Relaxed point defects in SrHf15O31 (P1)

Each is one defect in a periodic cell, named by the atoms that it adds and removes. Nearby atoms may have rearranged, and its site needn't be the most stable one. Unless it was free, the lattice is the bulk crystal's, which may come from another functional.

Sr in place of one O atom (Hf30O61Sr3, charge -4), loosely relaxed in r2SCAN:
94
Lattice="6.5731 7.9495 -0.0049 -0.0193 -0.0083 10.3646 7.1284 -7.9511 -0.0015" pbc="T T T"
Hf 10.388 -3.807 0.029
Sr 6.837 0.04 0.004
Hf 3.532 -3.874 0.055
Sr 6.597 7.863 0.093
O 4.675 1.098 0.485
O 8.393 -3.156 0.67
O 8.127 4.761 0.687
O 11.569 0.685 0.812
O 5.279 4.172 0.974
O 5.546 -4.137 1.1
O 3.859 -2.153 1.159
O 10.638 -2.002 1.18
O 8.912 -0.077 1.217
O 7.39 -5.877 1.26
O 2.245 -0.104 1.279
O 7.076 2.209 1.261
O 9.908 2.704 1.582
O 3.021 2.944 1.667
Hf 5.016 2.42 2.135
Hf 11.894 1.997 2.22
Hf 1.755 -1.965 2.252
Hf 8.586 -1.913 2.254
Sr 4.593 -0.224 2.391
Hf 8.552 1.528 2.595
Hf 1.789 1.591 2.631
Hf 5.067 5.605 2.629
Hf 5.394 -2.732 2.688
O 7.334 -3.188 3.301
O 6.985 4.907 3.319
O 10.526 0.96 3.384
O 6.856 -6.323 3.719
O 3.313 -2.277 3.732
O 10.097 -2.236 3.741
O 6.471 1.656 3.668
O 8.328 -0.275 3.798
O 4.804 3.788 3.77
O 5.074 -4.436 3.87
O 1.651 -0.227 3.862
O 12.327 -1.004 4.131
O 8.734 2.925 4.112
O 9.059 -5.064 4.192
O 5.555 -1.267 4.317
Hf 7.1 -4.498 4.841
Hf 10.362 -0.423 4.82
Hf 6.804 3.492 4.79
Hf 3.486 -0.521 5.034
Hf 7.124 -7.87 5.228
Hf 3.503 -3.922 5.221
Hf 10.359 -3.876 5.207
Hf 6.814 0.038 5.243
O 8.401 -3.288 5.9
O 4.864 0.689 5.907
O 8.134 4.632 5.913
O 11.727 0.66 5.963
O 5.287 3.888 6.234
O 7.386 -6.066 6.307
O 5.587 -4.086 6.313
O 1.96 -0.086 6.335
O 8.849 -0.078 6.254
O 7.096 1.905 6.269
O 3.763 -2.128 6.39
O 10.604 -2.073 6.359
O 3.062 2.743 6.723
O 9.931 2.673 6.694
O 6.352 6.615 6.682
O 6.647 -1.266 6.807
Hf 5.33 -5.883 7.427
Hf 8.578 -1.908 7.419
Hf 5.049 2.113 7.372
Hf 1.715 -1.927 7.451
Hf 5.294 -2.505 7.83
Hf 1.759 1.58 7.835
Hf 8.608 1.57 7.814
Hf 4.983 5.502 7.787
O 3.719 1.002 8.38
O 7.248 -3.037 8.514
O 6.929 4.99 8.537
O 10.571 1.089 8.574
O 6.615 1.86 8.706
O 6.898 -6.116 8.759
O 3.16 -2.429 8.847
O 1.675 -0.268 8.831
O 8.542 -0.263 8.803
O 10.005 -2.379 8.872
O 4.756 3.699 8.889
O 5.059 -4.264 8.977
O 12.073 -1.07 9.148
O 5.247 -1.153 9.229
O 8.741 2.934 9.328
O 9.067 -5.057 9.391
Hf 3.529 -0.372 9.883
Hf 7.1 -4.454 10.035
Hf 10.335 -0.427 9.983
Hf 6.785 3.532 9.979

Sr in place of one O atom (Hf30O61Sr3, charge +3, atomic moments summing to 0.6 μB), loosely relaxed in r2SCAN:
94
Lattice="6.5731 7.9495 -0.0049 -0.0193 -0.0083 10.3646 7.1284 -7.9511 -0.0015" pbc="T T T"
Hf 3.549 -3.942 0.051
O 8.37 -3.245 0.799
O 8.149 4.76 0.767
O 8.758 -0.153 1.137
O 11.627 0.379 1.057
O 6.653 1.994 1.148
O 5.282 4.24 1.118
O 5.521 -4.193 1.188
O 10.548 -2.055 1.236
O 2.145 -0.23 1.176
O 7.377 -5.948 1.273
O 3.911 -2.123 1.271
O 3.195 2.598 1.402
O 9.917 2.573 1.491
Sr 5.701 -0.102 2.093
Hf 8.645 -1.906 2.287
Hf 11.894 1.895 2.255
Hf 4.993 2.585 2.335
Hf 1.97 -1.973 2.351
Hf 1.779 1.539 2.581
Hf 8.571 1.562 2.628
Hf 4.84 5.658 2.732
Hf 5.26 -2.852 2.773
O 6.886 5.128 3.232
O 7.217 -3.083 3.347
O 3.83 0.963 3.251
O 7.909 -0.275 3.503
O 10.356 0.958 3.463
O 6.894 -6.299 3.726
O 1.586 -0.295 3.7
O 6.46 1.833 3.683
O 3.336 -2.383 3.766
O 10.108 -2.144 3.771
O 4.723 3.914 3.8
O 5.043 -4.484 3.889
O 12.37 -0.824 3.972
O 8.715 3.047 4.021
O 9.107 -5.003 4.057
O 5.444 -1.145 4.147
Hf 7.126 -4.502 4.848
Hf 3.568 -0.422 4.843
Hf 6.839 3.583 4.818
Hf 10.501 -0.369 4.962
Hf 7.199 -7.841 5.232
Hf 3.521 -3.932 5.298
Hf 10.31 -3.892 5.312
Hf 6.817 0.084 5.277
O 8.415 -3.334 5.929
O 4.859 0.675 5.938
O 8.177 4.551 5.956
O 8.803 -0.109 6.059
O 11.827 0.626 6.054
O 2.014 -0.085 6.2
O 7.115 1.93 6.231
O 7.435 -6.044 6.318
O 5.599 -4.053 6.333
O 5.26 3.85 6.251
O 3.764 -2.081 6.359
O 10.614 -2.073 6.375
O 6.381 6.533 6.556
O 9.995 2.592 6.655
O 3.077 2.668 6.747
O 6.624 -1.228 6.824
Hf 1.707 -1.916 7.333
Hf 8.581 -1.912 7.4
Hf 5.029 2.095 7.402
Hf 5.374 -5.854 7.483
Hf 5.3 -2.462 7.837
Hf 8.642 1.675 7.785
Hf 5.034 5.499 7.773
Hf 1.758 1.598 7.861
O 6.938 5.032 8.547
O 7.233 -2.91 8.599
O 8.686 -0.194 8.602
O 1.622 -0.3 8.705
O 3.77 1.01 8.697
O 10.627 1.224 8.73
O 6.631 1.937 8.664
O 6.92 -6.115 8.798
O 3.098 -2.432 8.847
O 9.962 -2.345 8.92
O 5.08 -4.209 9.007
O 4.767 3.73 8.966
O 12.047 -1.042 9.098
O 9.022 -4.973 9.334
O 5.143 -1.219 9.431
O 8.712 2.971 9.353
Hf 3.28 -0.641 9.812
Sr 6.941 0.004 9.935
Hf 10.353 -0.407 9.956
Hf 6.784 3.601 9.977
Hf 7.095 -4.426 10.055
Hf 10.327 -3.797 10.343
Sr 6.55 7.889 10.347

Sr in place of one O atom (Hf30O61Sr3, charge +1, atomic moments summing to 0.5 μB), loosely relaxed in r2SCAN:
94
Lattice="6.5731 7.9495 -0.0049 -0.0193 -0.0083 10.3646 7.1284 -7.9511 -0.0015" pbc="T T T"
Hf 10.366 -3.793 -0.001
Sr 6.558 7.867 0.049
Hf 3.541 -3.926 0.05
O 8.145 4.745 0.747
O 8.416 -3.27 0.79
O 11.581 0.52 0.965
O 5.282 4.173 1.079
O 5.517 -4.163 1.164
O 3.889 -2.093 1.216
O 10.594 -2.035 1.203
O 2.2 -0.161 1.174
O 8.791 -0.13 1.16
O 6.757 2.011 1.192
O 7.375 -5.921 1.279
O 3.193 2.594 1.416
O 9.901 2.635 1.52
Sr 5.678 -0.035 2.092
Hf 11.889 1.946 2.247
Hf 1.858 -1.955 2.31
Hf 8.598 -1.919 2.28
Hf 4.994 2.571 2.348
Hf 1.769 1.53 2.592
Hf 8.561 1.562 2.615
Hf 5.276 -2.771 2.718
Hf 4.965 5.69 2.67
O 3.791 0.996 3.33
O 6.931 5 3.305
O 7.243 -3.109 3.358
O 10.404 0.969 3.435
O 7.98 -0.255 3.566
O 6.88 -6.306 3.726
O 3.304 -2.354 3.74
O 10.107 -2.138 3.748
O 1.57 -0.285 3.726
O 6.461 1.807 3.716
O 4.738 3.915 3.804
O 5.063 -4.439 3.872
O 12.371 -0.875 4.04
O 9.094 -5.004 4.061
O 8.728 2.993 4.066
O 5.447 -1.127 4.154
Hf 7.111 -4.496 4.83
Hf 3.549 -0.428 4.825
Hf 6.835 3.562 4.833
Hf 10.471 -0.383 4.904
Hf 7.181 -7.848 5.241
Hf 3.522 -3.925 5.263
Hf 10.319 -3.885 5.282
Hf 6.821 0.083 5.285
O 8.415 -3.343 5.934
O 4.857 0.648 5.97
O 11.796 0.631 6.034
O 8.175 4.559 5.951
O 8.822 -0.108 6.104
O 2.01 -0.096 6.217
O 7.421 -6.054 6.322
O 5.6 -4.061 6.325
O 7.11 1.908 6.276
O 5.263 3.836 6.263
O 3.761 -2.095 6.364
O 10.615 -2.082 6.369
O 6.374 6.539 6.583
O 9.982 2.625 6.667
O 3.074 2.662 6.729
O 6.644 -1.267 6.791
Hf 8.276 6.023 7.333
Hf 8.599 -1.92 7.393
Hf 5.023 2.079 7.413
Hf 5.366 -5.863 7.465
Hf 5.3 -2.467 7.813
Hf 8.648 1.65 7.793
Hf 5.022 5.489 7.779
Hf 1.749 1.601 7.864
O 6.933 5.003 8.538
O 7.235 -2.896 8.612
O 8.675 -0.22 8.638
O 1.598 -0.3 8.719
O 3.731 1.036 8.699
O 10.614 1.201 8.686
O 6.615 1.88 8.708
O 6.908 -6.103 8.798
O 3.075 -2.438 8.856
O 9.986 -2.368 8.902
O 5.073 -4.2 8.996
O 4.769 3.711 8.955
O 12.059 -1.036 9.089
O 9.024 -4.967 9.327
O 5.118 -1.151 9.312
O 8.717 2.955 9.347
Hf 3.268 -0.63 9.807
Hf 10.363 -0.415 9.963
Sr 6.956 -0.081 10.002
Hf 6.781 3.572 9.979
Hf 7.097 -4.423 10.052

Sr in place of one O atom (Hf30O61Sr3, charge -1, atomic moments summing to 0.7 μB), loosely relaxed in r2SCAN:
94
Lattice="6.5731 7.9495 -0.0049 -0.0193 -0.0083 10.3646 7.1284 -7.9511 -0.0015" pbc="T T T"
Hf 10.382 -3.809 0.033
Hf 10.105 4.001 0.058
Sr 6.582 7.876 0.08
O 8.129 4.739 0.686
O 8.438 -3.228 0.761
O 11.585 0.644 0.852
O 5.298 4.105 1.038
O 5.548 -4.17 1.168
O 3.853 -2.193 1.165
O 10.666 -2.02 1.179
O 2.343 -0.116 1.162
O 8.902 -0.096 1.206
O 7.424 -5.893 1.274
O 6.912 2.054 1.254
O 3.153 2.733 1.548
O 9.895 2.672 1.568
Sr 5.006 -0.233 1.899
Hf 11.903 1.961 2.242
Hf 1.78 -1.983 2.263
Hf 8.575 -1.9 2.27
Hf 5.094 2.544 2.314
Hf 1.782 1.546 2.621
Hf 8.555 1.529 2.616
Hf 5.061 5.687 2.636
Hf 5.348 -2.753 2.723
O 6.966 4.905 3.296
O 7.276 -3.104 3.38
O 10.497 0.982 3.4
O 3.779 1.057 3.412
O 6.881 -6.307 3.719
O 3.328 -2.307 3.731
O 6.499 1.731 3.71
O 10.079 -2.193 3.753
O 1.593 -0.276 3.764
O 8.277 -0.25 3.773
O 4.761 3.877 3.797
O 5.089 -4.422 3.886
O 9.06 -5.009 4.111
O 5.491 -1.07 4.127
O 12.327 -0.941 4.096
O 8.75 2.942 4.109
Hf 3.537 -0.437 4.849
Hf 10.362 -0.401 4.836
Hf 6.83 3.52 4.83
Hf 7.11 -4.496 4.851
Hf 7.136 -7.855 5.22
Hf 3.524 -3.91 5.242
Hf 10.328 -3.858 5.24
Hf 6.82 0.079 5.26
O 8.156 4.608 5.89
O 8.406 -3.33 5.952
O 4.863 0.647 5.979
O 11.741 0.665 5.98
O 1.996 -0.086 6.232
O 8.837 -0.07 6.236
O 7.393 -6.063 6.314
O 5.589 -4.052 6.334
O 7.098 1.911 6.283
O 5.267 3.85 6.256
O 3.767 -2.078 6.357
O 10.601 -2.069 6.365
O 6.352 6.568 6.604
O 3.066 2.69 6.717
O 9.944 2.687 6.706
O 6.64 -1.282 6.767
Hf 8.259 6.022 7.315
Hf 5.335 -5.871 7.436
Hf 8.594 -1.907 7.419
Hf 5.018 2.088 7.397
Hf 5.297 -2.463 7.829
Hf 1.735 1.616 7.837
Hf 8.633 1.593 7.794
Hf 4.99 5.494 7.781
O 6.933 4.97 8.493
O 7.229 -2.921 8.601
O 3.692 1.027 8.599
O 10.59 1.142 8.618
O 1.565 -0.297 8.707
O 8.612 -0.249 8.75
O 6.593 1.853 8.716
O 6.897 -6.074 8.774
O 3.091 -2.431 8.812
O 10.011 -2.378 8.887
O 4.761 3.706 8.938
O 5.06 -4.205 9.006
O 12.088 -1.045 9.104
O 9.04 -4.992 9.348
O 5.149 -1.112 9.309
O 8.717 2.916 9.349
Hf 3.269 -0.599 9.732
Hf 10.37 -0.426 9.973
Hf 6.786 3.557 9.952
Hf 7.101 -4.424 10.055
Sr 6.936 -0.015 10.202

Sr in place of one O atom (Hf30O61Sr3, charge -3, atomic moments summing to 0.8 μB), loosely relaxed in r2SCAN:
94
Lattice="6.5731 7.9495 -0.0049 -0.0193 -0.0083 10.3646 7.1284 -7.9511 -0.0015" pbc="T T T"
Hf 10.38 -3.802 0.027
Hf 3.536 -3.878 0.052
Sr 6.592 7.859 0.09
O 4.686 1.08 0.543
O 8.398 -3.156 0.674
O 8.13 4.768 0.688
O 11.568 0.677 0.817
O 5.273 4.136 0.979
O 5.553 -4.142 1.115
O 3.876 -2.148 1.156
O 10.648 -2.005 1.182
O 8.907 -0.082 1.219
O 7.077 2.206 1.248
O 7.391 -5.884 1.257
O 2.259 -0.11 1.274
O 9.911 2.706 1.58
O 3.03 2.926 1.652
Hf 5.052 2.431 2.118
Hf 11.896 1.985 2.222
Hf 1.758 -1.967 2.257
Hf 8.592 -1.912 2.258
Sr 4.596 -0.252 2.428
Hf 8.561 1.527 2.589
Hf 1.779 1.595 2.624
Hf 5.062 5.629 2.636
Hf 5.406 -2.744 2.685
O 7.337 -3.195 3.297
O 6.979 4.916 3.317
O 10.523 0.964 3.387
O 6.446 1.65 3.649
O 6.86 -6.323 3.718
O 3.329 -2.283 3.725
O 10.097 -2.231 3.742
O 4.799 3.792 3.732
O 8.322 -0.272 3.795
O 5.081 -4.427 3.87
O 1.66 -0.224 3.863
O 12.326 -1 4.128
O 8.727 2.92 4.11
O 9.067 -5.071 4.187
O 5.564 -1.275 4.328
Hf 7.103 -4.501 4.845
Hf 10.358 -0.418 4.826
Hf 6.804 3.494 4.786
Hf 3.477 -0.54 5.062
Hf 7.126 -7.868 5.23
Hf 10.356 -3.874 5.202
Hf 6.82 0.035 5.248
Hf 10.073 4.016 5.218
O 8.403 -3.291 5.898
O 4.852 0.69 5.901
O 8.131 4.634 5.903
O 11.729 0.664 5.963
O 5.278 3.884 6.216
O 7.387 -6.066 6.307
O 5.582 -4.085 6.311
O 1.952 -0.088 6.345
O 8.845 -0.074 6.253
O 7.086 1.905 6.262
O 3.75 -2.139 6.406
O 10.601 -2.07 6.357
O 3.062 2.743 6.725
O 9.928 2.67 6.693
O 6.349 6.613 6.679
O 6.647 -1.262 6.812
Hf 5.328 -5.883 7.428
Hf 8.58 -1.908 7.419
Hf 5.048 2.117 7.368
Hf 8.279 6.018 7.444
Hf 5.303 -2.498 7.833
Hf 1.755 1.591 7.834
Hf 8.607 1.568 7.81
Hf 4.975 5.504 7.782
O 3.724 1.013 8.409
O 7.247 -3.029 8.52
O 6.925 4.992 8.531
O 10.57 1.098 8.581
O 6.618 1.867 8.701
O 6.899 -6.112 8.758
O 1.679 -0.266 8.831
O 8.547 -0.262 8.798
O 3.148 -2.402 8.87
O 10.003 -2.379 8.871
O 4.758 3.7 8.896
O 5.059 -4.252 8.986
O 12.07 -1.071 9.143
O 5.229 -1.136 9.223
O 8.745 2.946 9.321
O 9.065 -5.051 9.388
Hf 3.497 -0.376 9.871
Hf 7.102 -4.453 10.036
Hf 10.336 -0.425 9.979
Hf 6.802 3.543 9.964
Sr 6.823 0.028 10.354

Sr in place of one Hf atom (Hf29O62Sr3, charge -2), loosely relaxed in r2SCAN:
94
Lattice="6.5731 7.9495 -0.0049 -0.0193 -0.0083 10.3646 7.1284 -7.9511 -0.0015" pbc="T T T"
Sr 6.871 0.024 0.017
O 8.45 -3.236 0.473
O 8.057 4.858 0.724
O 11.622 0.688 0.845
O 4.718 0.62 0.883
O 5.593 -3.971 1.123
O 10.865 -2.031 1.116
O 8.975 0.116 1.128
O 5.263 3.924 1.097
O 2.047 -0.193 1.24
O 7.378 -5.868 1.25
O 3.815 -2.118 1.251
O 7.045 2.13 1.265
O 3.07 2.737 1.564
O 9.96 2.81 1.57
Hf 5.332 -5.883 2.197
Hf 5.03 2.074 2.189
Sr 8.662 -1.953 2.342
Hf 1.945 -1.923 2.313
Hf 1.743 1.584 2.621
Hf 8.621 1.58 2.564
Hf 4.901 5.418 2.741
Hf 5.143 -2.668 2.815
O 6.917 5.058 3.229
O 6.984 -3.112 3.414
O 3.67 1.03 3.416
O 10.568 1.045 3.391
O 6.858 -6.241 3.705
O 1.502 -0.309 3.729
O 6.513 1.714 3.705
O 4.894 -4.369 3.839
O 3.294 -2.291 3.788
O 4.782 3.666 3.769
O 10.34 -2.267 3.878
O 12.402 -0.899 3.904
O 8.388 -0.096 3.854
O 5.499 -0.987 3.958
O 9.04 -4.944 4.08
O 8.709 3.03 4.068
Hf 3.584 -0.387 4.815
Hf 10.406 -0.362 4.806
Hf 6.81 3.523 4.76
Hf 7.105 -4.472 4.856
Hf 7.135 -7.882 5.197
Hf 6.86 0.111 5.215
Hf 10.376 -3.901 5.269
Hf 10.028 3.995 5.307
O 8.449 -3.32 5.904
O 4.897 0.65 5.937
O 11.758 0.642 5.949
O 8.121 4.623 5.921
O 2.039 -0.099 6.209
O 5.295 3.869 6.235
O 7.42 -6.093 6.291
O 5.567 -4.13 6.294
O 8.885 -0.072 6.276
O 7.105 1.913 6.282
O 3.788 -2.114 6.361
O 10.632 -2.077 6.382
O 6.386 6.611 6.634
O 6.652 -1.307 6.679
O 3.117 2.642 6.709
O 9.922 2.623 6.72
Hf 5.341 -5.911 7.439
Hf 1.751 -1.905 7.403
Hf 8.635 -1.906 7.406
Hf 5.089 2.084 7.397
Hf 5.343 -2.485 7.783
Hf 1.794 1.529 7.802
Hf 5.018 5.501 7.793
Hf 8.618 1.538 7.856
O 7.258 -3.062 8.425
O 3.826 0.981 8.545
O 6.965 4.988 8.528
O 10.573 1.089 8.607
O 6.915 -6.155 8.736
O 1.72 -0.282 8.785
O 8.544 -0.308 8.798
O 6.636 1.826 8.759
O 3.153 -2.39 8.884
O 10.06 -2.4 8.853
O 4.807 3.692 8.93
O 5.063 -4.268 8.96
O 12.098 -1.04 9.102
O 9.098 -5.121 9.32
O 5.273 -1.26 9.314
O 8.752 2.95 9.371
Hf 7.137 -4.446 9.986
Hf 3.526 -0.462 9.966
Hf 10.348 -0.432 10.01
Hf 6.807 3.554 10.017
Sr 6.563 7.919 10.345
Hf 3.546 -3.865 10.362
Hf 10.36 -3.87 10.358

Sr in place of one Hf atom (Hf29O62Sr3, charge -1, atomic moments summing to 0.9 μB), loosely relaxed in r2SCAN:
94
Lattice="6.5731 7.9495 -0.0049 -0.0193 -0.0083 10.3646 7.1284 -7.9511 -0.0015" pbc="T T T"
Hf 3.572 -3.86 0.001
Hf 10.449 -3.89 0.026
Sr 6.853 0.046 0.019
O 8.455 -3.181 0.419
O 8.074 4.856 0.72
O 11.632 0.671 0.844
O 4.698 0.651 0.874
O 5.603 -3.975 1.107
O 8.948 0.102 1.145
O 5.274 3.916 1.092
O 7.381 -5.871 1.214
O 3.82 -2.107 1.242
O 10.868 -2.048 1.173
O 2.009 -0.196 1.222
O 7.053 2.141 1.264
O 3.055 2.765 1.581
O 9.971 2.797 1.559
Hf 5.339 -5.883 2.184
Hf 5.036 2.083 2.2
Hf 1.945 -1.919 2.309
Sr 8.695 -1.967 2.381
Hf 1.735 1.578 2.605
Hf 8.615 1.588 2.569
Hf 5.15 -2.663 2.802
Hf 4.908 5.426 2.778
O 6.923 5.059 3.228
O 6.991 -3.124 3.382
O 3.669 1.032 3.396
O 10.572 1.054 3.392
O 6.865 -6.243 3.686
O 1.515 -0.305 3.725
O 6.526 1.716 3.697
O 4.906 -4.368 3.828
O 3.303 -2.289 3.78
O 8.394 -0.089 3.846
O 4.776 3.664 3.776
O 5.511 -0.986 3.947
O 12.413 -0.886 3.92
O 10.36 -2.243 3.965
O 9.035 -4.949 4.085
O 8.72 3.036 4.057
Hf 7.092 -4.467 4.846
Hf 3.596 -0.379 4.797
Hf 10.412 -0.326 4.807
Hf 6.829 3.52 4.752
Hf 7.163 -7.851 5.176
Hf 6.866 0.112 5.207
Hf 10.346 -3.91 5.288
Hf 10.042 3.996 5.296
O 8.422 -3.306 5.891
O 4.906 0.657 5.924
O 8.134 4.618 5.922
O 11.776 0.621 5.967
O 2.068 -0.078 6.204
O 5.312 3.868 6.223
O 7.424 -6.079 6.285
O 5.556 -4.127 6.287
O 3.795 -2.107 6.349
O 8.881 -0.079 6.263
O 7.111 1.913 6.276
O 10.584 -2.151 6.557
O 6.449 6.627 6.618
O 6.639 -1.304 6.681
O 3.122 2.638 6.716
O 9.932 2.608 6.699
Hf 5.331 -5.913 7.429
Hf 1.828 -1.892 7.38
Hf 8.57 -1.888 7.394
Hf 5.083 2.074 7.389
Hf 5.181 5.47 7.686
Hf 5.324 -2.488 7.796
Hf 1.803 1.532 7.81
Hf 8.61 1.56 7.847
O 7.232 -3.079 8.419
O 3.828 0.987 8.547
O 7.031 4.999 8.528
O 10.583 1.079 8.613
O 6.912 -6.188 8.73
O 1.731 -0.29 8.778
O 8.511 -0.264 8.781
O 6.625 1.86 8.755
O 3.191 -2.4 8.865
O 4.788 3.742 8.903
O 5.07 -4.289 8.96
O 9.799 -2.361 9.099
O 11.939 -1.214 9.105
O 9.103 -5.108 9.326
O 5.277 -1.251 9.317
O 8.762 2.946 9.371
Hf 7.115 -4.491 9.949
Hf 3.527 -0.457 9.974
Hf 10.292 -0.389 10.046
Hf 6.825 3.559 10.021
Sr 6.514 7.829 10.286

Hf in place of one O atom (Hf31O61Sr2, charge +2, atomic moments summing to 1.3 μB), loosely relaxed in r2SCAN:
94
Lattice="6.5731 7.9495 -0.0049 -0.0193 -0.0083 10.3646 7.1284 -7.9511 -0.0015" pbc="T T T"
Hf 3.568 -3.908 0.019
Hf 10.402 -3.861 0.016
Sr 6.605 7.827 0.048
O 8.248 4.855 0.728
O 8.379 -3.212 0.814
O 11.583 0.511 0.928
O 4.149 -2.013 1.128
O 5.356 4.146 1.052
O 7.384 -5.926 1.244
O 5.579 -4.131 1.162
O 10.639 -2.097 1.233
O 8.823 -0.192 1.247
O 2.285 -0.145 1.232
O 7.084 2.2 1.247
O 3.253 2.593 1.479
O 9.953 2.689 1.559
Hf 4.169 -0.137 2.107
Hf 11.889 1.925 2.21
Hf 8.788 -1.919 2.329
Hf 5.27 2.465 2.256
Hf 8.322 5.95 2.383
Hf 8.599 1.553 2.631
Hf 1.686 1.657 2.643
Hf 5.273 -2.84 2.748
Hf 4.986 5.581 2.716
O 7.184 -2.926 3.32
O 10.498 0.992 3.43
O 6.931 4.94 3.356
O 3.648 1.133 3.523
O 5.408 -0.918 3.583
O 6.875 -6.252 3.721
O 3.297 -2.386 3.725
O 1.514 -0.272 3.735
O 8.303 -0.311 3.749
O 6.576 1.748 3.72
O 10.186 -2.213 3.764
O 4.779 3.798 3.794
O 5.055 -4.418 3.885
O 9.016 -4.839 3.999
O 12.347 -0.911 4.04
O 8.749 2.949 4.118
Hf 7.117 -4.466 4.876
Hf 10.397 -0.381 4.882
Hf 6.831 3.508 4.88
Hf 3.467 -0.47 4.965
Hf 7.108 -7.858 5.24
Hf 6.865 0.086 5.206
Hf 10.358 -3.902 5.276
Hf 10.068 3.964 5.296
O 4.897 0.555 5.924
O 8.448 -3.38 5.974
O 11.752 0.636 6.011
O 8.161 4.569 5.966
O 1.969 -0.096 6.235
O 8.834 -0.065 6.243
O 7.406 -6.041 6.287
O 5.56 -4.124 6.311
O 3.779 -2.088 6.294
O 7.074 1.852 6.295
O 5.283 3.836 6.284
O 10.607 -2.087 6.358
O 6.658 -1.438 6.505
O 3.095 2.597 6.64
O 6.359 6.555 6.611
O 9.932 2.617 6.735
Hf 8.589 -1.903 7.412
Hf 5.055 2.059 7.39
Hf 8.25 6.021 7.378
Hf 5.319 -5.903 7.478
Hf 5.34 -2.499 7.744
Hf 1.74 1.614 7.843
Hf 4.984 5.498 7.8
Hf 8.603 1.561 7.856
O 7.228 -2.928 8.571
O 3.705 1.124 8.587
O 6.939 5.053 8.573
O 1.641 -0.274 8.723
O 10.554 1.117 8.67
O 6.904 -6.12 8.778
O 3.189 -2.427 8.815
O 8.513 -0.271 8.791
O 6.62 1.899 8.758
O 10.005 -2.377 8.903
O 5.256 -0.952 8.933
O 4.776 3.711 8.945
O 5.092 -4.229 8.994
O 12.06 -1.034 9.112
O 9.029 -4.964 9.33
O 8.76 2.977 9.351
Hf 3.461 -0.544 9.658
Hf 7.111 -4.432 10.017
Hf 10.329 -0.456 9.961
Hf 6.842 3.602 9.972
Sr 6.774 0.054 10.336

Hf in place of one O atom (Hf31O61Sr2, charge +4), loosely relaxed in r2SCAN:
94
Lattice="6.5731 7.9495 -0.0049 -0.0193 -0.0083 10.3646 7.1284 -7.9511 -0.0015" pbc="T T T"
Hf 3.614 -3.857 0.019
Hf 10.401 -3.883 0.021
O 8.401 -3.124 0.703
O 8.144 4.824 0.777
O 4.788 0.55 0.927
O 11.678 0.47 0.93
O 5.593 -4.047 1.133
O 9.003 -0.089 1.073
O 5.277 3.954 1.115
O 3.918 -2.122 1.23
O 10.732 -2.101 1.248
O 7.38 -5.897 1.266
O 2.087 -0.214 1.263
O 7.067 2.101 1.291
O 3.097 2.667 1.54
O 9.998 2.662 1.5
Hf 8.906 -1.811 2.082
Hf 5.01 2.033 2.174
Hf 11.913 1.957 2.155
Hf 2.027 -1.942 2.314
Hf 8.616 1.62 2.545
Hf 1.79 1.49 2.582
Hf 5.23 -2.683 2.72
Hf 4.965 5.383 2.708
O 7.289 -2.991 3.169
O 6.953 5.093 3.238
O 8.006 -0.316 3.389
O 10.476 0.965 3.423
O 3.759 0.952 3.454
O 6.82 -6.475 3.683
O 5.123 -4.381 3.791
O 3.42 -2.343 3.754
O 1.585 -0.392 3.782
O 6.458 1.892 3.779
O 4.67 3.785 3.78
O 12.315 -1.083 4.044
O 8.727 3.034 4.031
O 8.997 -5.067 4.106
O 5.646 -1.155 4.141
Hf 7.066 -4.83 4.832
Hf 7.602 -1.84 4.765
Hf 6.866 3.733 4.799
Hf 3.538 -0.469 4.877
Hf 10.574 -0.364 4.875
Hf 0.09 -0.062 5.234
Hf 10.356 -3.977 5.274
Hf 6.612 0.589 5.254
Hf 10.118 3.961 5.276
O 8.339 -3.352 5.835
O 8.718 -0.361 5.827
O 4.832 0.709 6.044
O 8.245 4.598 5.959
O 11.84 0.549 6.071
O 5.285 3.856 6.242
O 7.436 -6.165 6.282
O 5.607 -4.189 6.268
O 3.83 -2.137 6.343
O 2.055 -0.127 6.257
O 10.575 -2.164 6.364
O 7.167 2.062 6.375
O 6.663 -1.384 6.535
O 9.966 2.519 6.63
O 6.451 6.448 6.566
O 3.054 2.703 6.764
Hf 5.369 -5.911 7.491
Hf 1.809 -1.926 7.466
Hf 5.022 2.184 7.549
Hf 8.666 -1.92 7.551
Hf 5.324 -2.477 7.787
Hf 5.063 5.512 7.755
Hf 1.795 1.558 7.889
Hf 8.629 1.747 7.931
O 7.273 -2.955 8.532
O 8.588 -0.193 8.585
O 6.961 5.063 8.614
O 3.741 1.176 8.705
O 10.558 1.28 8.739
O 6.951 -6.13 8.772
O 1.774 -0.287 8.791
O 6.625 1.922 8.813
O 3.243 -2.395 8.909
O 12.098 -0.879 8.907
O 5.129 -4.231 8.969
O 10.049 -2.309 8.987
O 4.781 3.779 8.956
O 5.27 -1.01 9.052
O 9.043 -4.97 9.353
O 8.744 3.058 9.376
Hf 10.432 -0.352 9.889
Hf 7.124 -4.444 10.03
Hf 3.566 -0.437 9.961
Hf 6.823 3.606 10.073
Sr 6.869 0.018 10.302
Sr 6.608 7.825 10.332
